Relaxed structures: AgNbO3/K0.5Ag0.5Ta0.75Sb0.25O3 on K0.5Ag0.5Ta0.75Sb0.25O3(001)

Each layer is strained to the substrate's lattice, and an alloy is one ordered cell. In a superlattice, the layers' middles were held while the interfaces relaxed.

Bulk AgNbO3, strained in its (001) plane, started from a⁻a⁻c⁺ tilts (AgNbO3), relaxed in r2SCAN:
{"group": "Pnma", "cell": {"a": 5.59, "b": 7.828, "c": 5.59}, "sites": [["Ag", "4c", 0.007, 0.75, 0.4984], ["Nb", "4a", 0, 0, 0], ["O", "4c", 0.0079, 0.25, 0.0618], ["O", "8d", 0.2245, 0.0309, 0.7239]]}

Bulk AgNbO3, strained in its (001) plane, started from a⁻a⁻c⁻ tilts (AgNbO3), relaxed in r2SCAN:
{"group": "C2/c", "cell": {"a": 9.537, "b": 5.59, "c": 5.59, "beta": 124.84}, "sites": [["Ag", "4e", 0, 0.2499, 0.75], ["Nb", "4d", 0.25, 0.25, 0.5], ["O", "4e", 0, 0.3128, 0.25], ["O", "8f", 0.2187, 0.0256, 0.7446]]}

A superlattice of the two layers (17 Ag, 7 K, 11 Nb, 72 O, 3 Sb and 10 Ta atoms), relaxed in r2SCAN:
120
Lattice="5.59 0 0 0 5.59 0 0.0032 0.3878 47.3261" pbc="T T T"
Nb 5.588 0.119 -0.004
Ta 2.789 2.9 0.003
O 4.032 1.247 0.128
O 4.301 4.07 0.15
Ag 5.584 2.964 1.945
O 0.271 0.035 1.967
Ag 2.792 0.138 1.951
O 2.536 2.745 1.959
O 4.437 1.718 3.714
O 3.956 4.504 3.678
Nb 0.035 0.284 3.918
Nb 2.772 3.071 3.914
O 1.183 4.061 4.118
O 1.618 1.268 4.158
O 5.253 0.083 5.87
Ag 2.822 0.15 5.906
O 3.129 2.906 5.867
Ag 5.57 2.956 5.902
O 1.254 1.679 7.582
O 1.541 4.474 7.582
Nb 0 0.141 7.827
Nb 2.795 2.936 7.827
O 4.049 1.398 8.072
O 4.336 4.193 8.072
O 0.351 0.176 9.784
Ag 2.796 0.176 9.784
O 2.444 2.971 9.784
Ag 5.589 2.971 9.784
O 4.336 1.749 11.496
O 4.049 4.544 11.496
Nb 5.59 0.211 11.741
Nb 2.795 3.006 11.741
O 1.541 1.469 11.986
O 1.254 4.264 11.986
Ag 2.794 0.247 13.698
O 5.239 0.247 13.698
Ag 0.001 3.042 13.698
O 3.146 3.042 13.698
O 1.207 1.87 15.442
O 1.585 4.667 15.401
Nb 2.828 3.272 15.649
Nb 5.55 0.467 15.656
O 3.986 1.497 15.912
O 4.405 4.283 15.875
O 0.297 0.281 17.604
Ag 2.747 0.321 17.61
Ag 0.035 3.11 17.625
O 2.491 3.196 17.601
O 4.365 1.941 19.386
O 3.984 4.757 19.413
Nb 2.804 2.989 19.55
Nb 5.574 0.183 19.568
O 1.568 1.588 19.641
O 1.191 4.354 19.813
O 5.463 0.473 21.531
O 2.977 3.113 21.548
K 2.782 0.284 21.561
Ag 0.019 3.057 21.571
O 1.359 4.519 23.408
Ta 5.589 0.323 23.524
O 1.444 1.722 23.47
Ta 2.808 3.118 23.521
O 4.24 1.809 23.648
O 4.145 4.61 23.565
O 0.074 0.335 25.498
K 2.794 0.364 25.509
Ag 0.01 3.148 25.503
O 2.678 3.196 25.513
O 4.202 1.786 27.417
Ta 0.003 0.371 27.488
O 1.405 1.764 27.522
Sb 2.792 3.17 27.485
O 4.18 4.576 27.451
O 1.384 4.555 27.557
K 2.798 0.382 29.471
O 5.551 0.393 29.466
O 2.857 3.167 29.464
Ag 5.588 3.174 29.477
Ta 5.591 0.388 31.448
O 1.402 1.783 31.428
Ta 2.796 3.183 31.448
O 1.401 4.582 31.428
O 4.191 1.783 31.468
O 4.191 4.583 31.469
O 0.025 0.388 33.433
K 2.796 0.388 33.432
Ag 0.002 3.182 33.425
O 2.759 3.182 33.435
Ta 5.592 0.388 35.418
O 1.395 1.793 35.441
O 4.189 1.783 35.396
Sb 2.797 3.183 35.418
O 1.404 4.582 35.44
O 4.199 4.572 35.395
K 2.797 0.388 37.404
O 5.568 0.387 37.402
O 2.834 3.183 37.4
Ag 5.591 3.183 37.411
O 1.389 1.797 39.339
Ta 0.007 0.388 39.389
O 4.18 1.776 39.42
Ta 2.794 3.18 39.389
O 1.414 4.598 39.357
O 4.202 4.573 39.436
O 0.073 0.419 41.373
K 2.798 0.387 41.367
Ag 0.007 3.184 41.365
O 2.689 3.164 41.377
O 4.233 4.549 43.238
O 4.17 1.758 43.297
Ta 5.592 0.393 43.357
Sb 2.807 3.189 43.36
O 1.44 4.616 43.417
O 1.373 1.826 43.467
K 2.795 0.433 45.335
O 2.989 3.214 45.337
Ag 0.01 3.252 45.327
O 5.476 5.91 45.345
O 1.249 1.93 47.115
O 1.503 4.692 47.233
